Relaxed surfaces of HgPd5 (C2/m)

Miller indices refer to the conventional cell with roughly a = 4.8 Å, b = 8.3 Å, c = 9.3 Å, beta = 100.8°. A slab's termination, or an adsorbate's site, needn't be the most stable one. Unless it was free, the lattice is the bulk crystal's, which may come from another functional.

A (001) slab (2 Hg and 10 Pd atoms), relaxed in RPBE:
12
Lattice="4.9548 0 0 -2.4774 4.29 0 0 0 21.2882" pbc="T T F"
Hg 0.872 0 6.991
Pd 3.35 1.43 7.224
Pd 0.872 2.86 7.224
Pd 4.179 0 9.505
Pd 1.699 1.429 9.505
Pd -0.778 2.861 9.505
Pd 2.526 0 11.783
Pd 0.051 1.429 11.784
Pd 2.528 2.861 11.784
Pd 3.355 1.43 14.065
Pd 0.878 2.86 14.065
Hg 0.878 0 14.298

A (001) slab with H added as an adsorbate (1 H, 6 Hg and 30 Pd atoms), relaxed in RPBE with the first 18 atoms held:
37
Lattice="0 8.58 0 -7.4322 4.29 0 0 0 21.2882" pbc="T T F"
Hg -6.56 4.29 5.741
Hg -1.605 4.29 5.741
Hg -4.082 8.58 5.741
Pd -1.605 1.43 5.974
Pd -4.082 2.86 5.974
Pd -4.082 5.72 5.974
Pd -6.56 7.15 5.974
Pd -1.605 7.15 5.974
Pd -6.56 10.01 5.974
Pd -0.778 2.861 8.255
Pd -3.253 4.29 8.255
Pd -5.733 5.719 8.255
Pd -0.778 5.719 8.255
Pd -3.256 7.151 8.255
Pd -5.731 8.58 8.255
Pd -0.776 8.58 8.255
Pd -3.256 10.009 8.255
Pd -5.733 11.441 8.255
Pd -2.429 2.858 10.542
Pd -4.905 4.291 10.542
Pd -2.434 5.729 10.537
Pd -7.381 8.58 10.542
Pd -4.906 10.01 10.545
Pd -7.385 11.439 10.542
Pd -7.388 5.727 10.551
Pd -4.917 7.156 10.562
Pd -2.428 8.593 10.562
Pd -4.069 2.847 12.829
Pd -4.077 5.716 12.834
Pd -1.6 7.146 12.834
Pd -6.552 9.994 12.829
Pd -1.575 1.417 12.883
Pd -6.56 7.119 12.883
Hg -6.528 4.239 13.04
Hg -1.618 4.317 13.012
Hg -4.077 8.575 13.057
H -0.41 2.225 13.868

A (001) slab with H added as an adsorbate (1 H, 6 Hg and 30 Pd atoms), relaxed in RPBE with the first 18 atoms held:
37
Lattice="0 8.58 0 -7.4322 4.29 0 0 0 21.2882" pbc="T T F"
Hg -6.56 4.29 5.741
Hg -1.605 4.29 5.741
Hg -4.082 8.58 5.741
Pd -1.605 1.43 5.974
Pd -4.082 2.86 5.974
Pd -4.082 5.72 5.974
Pd -6.56 7.15 5.974
Pd -1.605 7.15 5.974
Pd -6.56 10.01 5.974
Pd -0.778 2.861 8.255
Pd -3.253 4.29 8.255
Pd -5.733 5.719 8.255
Pd -0.778 5.719 8.255
Pd -3.256 7.151 8.255
Pd -5.731 8.58 8.255
Pd -0.776 8.58 8.255
Pd -3.256 10.009 8.255
Pd -5.733 11.441 8.255
Pd -2.428 2.861 10.543
Pd -4.907 4.29 10.543
Pd -7.38 5.727 10.548
Pd -2.431 5.719 10.546
Pd -4.914 7.149 10.548
Pd -7.379 8.574 10.548
Pd -2.428 8.583 10.546
Pd -4.905 10.01 10.543
Pd -7.381 11.438 10.546
Pd -1.58 1.433 12.829
Pd -4.08 2.86 12.827
Pd -4.093 5.738 12.829
Pd -1.602 7.15 12.834
Pd -6.566 9.99 12.829
Pd -6.557 7.15 12.906
Hg -6.552 4.271 13.044
Hg -1.621 4.295 13.044
Hg -4.066 8.594 13.044
H -6.555 7.147 14.458

A (001) slab with S added as an adsorbate (6 Hg, 30 Pd and 1 S atoms), relaxed in RPBE with the first 18 atoms held:
37
Lattice="0 8.58 0 -7.4322 4.29 0 0 0 21.2882" pbc="T T F"
Hg -6.56 4.29 5.741
Hg -1.605 4.29 5.741
Hg -4.082 8.58 5.741
Pd -1.605 1.43 5.974
Pd -4.082 2.86 5.974
Pd -4.082 5.72 5.974
Pd -6.56 7.15 5.974
Pd -1.605 7.15 5.974
Pd -6.56 10.01 5.974
Pd -0.778 2.861 8.255
Pd -3.253 4.29 8.255
Pd -5.733 5.719 8.255
Pd -0.778 5.719 8.255
Pd -3.256 7.151 8.255
Pd -5.731 8.58 8.255
Pd -0.776 8.58 8.255
Pd -3.256 10.009 8.255
Pd -5.733 11.441 8.255
Pd -2.426 2.868 10.545
Pd -7.378 5.724 10.534
Pd -2.426 5.712 10.545
Pd -7.379 8.58 10.547
Pd -2.426 8.58 10.537
Pd -7.378 11.436 10.534
Pd -4.89 4.29 10.551
Pd -4.881 7.137 10.562
Pd -4.881 10.023 10.562
Pd -1.606 1.437 12.804
Pd -6.52 7.149 12.818
Pd -1.606 7.143 12.804
Pd -6.52 10.011 12.818
Pd -4.109 2.823 12.88
Pd -4.109 5.757 12.88
Hg -6.619 4.29 12.995
Hg -1.454 4.29 13.057
Hg -4.06 8.58 13.061
S -3.561 4.29 14.569

A (001) slab with S added as an adsorbate (6 Hg, 30 Pd and 1 S atoms), relaxed in RPBE with the first 18 atoms held:
37
Lattice="0 8.58 0 -7.4322 4.29 0 0 0 21.2882" pbc="T T F"
Hg -6.56 4.29 5.741
Hg -1.605 4.29 5.741
Hg -4.082 8.58 5.741
Pd -1.605 1.43 5.974
Pd -4.082 2.86 5.974
Pd -4.082 5.72 5.974
Pd -6.56 7.15 5.974
Pd -1.605 7.15 5.974
Pd -6.56 10.01 5.974
Pd -0.778 2.861 8.255
Pd -3.253 4.29 8.255
Pd -5.733 5.719 8.255
Pd -0.778 5.719 8.255
Pd -3.256 7.151 8.255
Pd -5.731 8.58 8.255
Pd -0.776 8.58 8.255
Pd -3.256 10.009 8.255
Pd -5.733 11.441 8.255
Pd -2.423 2.869 10.546
Pd -4.907 4.29 10.534
Pd -2.424 5.712 10.546
Pd -4.912 7.152 10.538
Pd -2.421 8.581 10.523
Pd -4.913 10.008 10.538
Pd -7.363 5.727 10.557
Pd -7.378 8.58 10.556
Pd -7.363 11.434 10.556
Pd -1.586 1.418 12.805
Pd -4.107 2.845 12.801
Pd -4.106 5.735 12.802
Pd -1.586 7.162 12.804
Pd -6.568 7.13 12.894
Pd -6.568 10.032 12.893
Hg -4.028 8.58 12.991
Hg -6.551 4.291 13.057
Hg -1.748 4.29 13.105
S -6.993 8.581 14.624
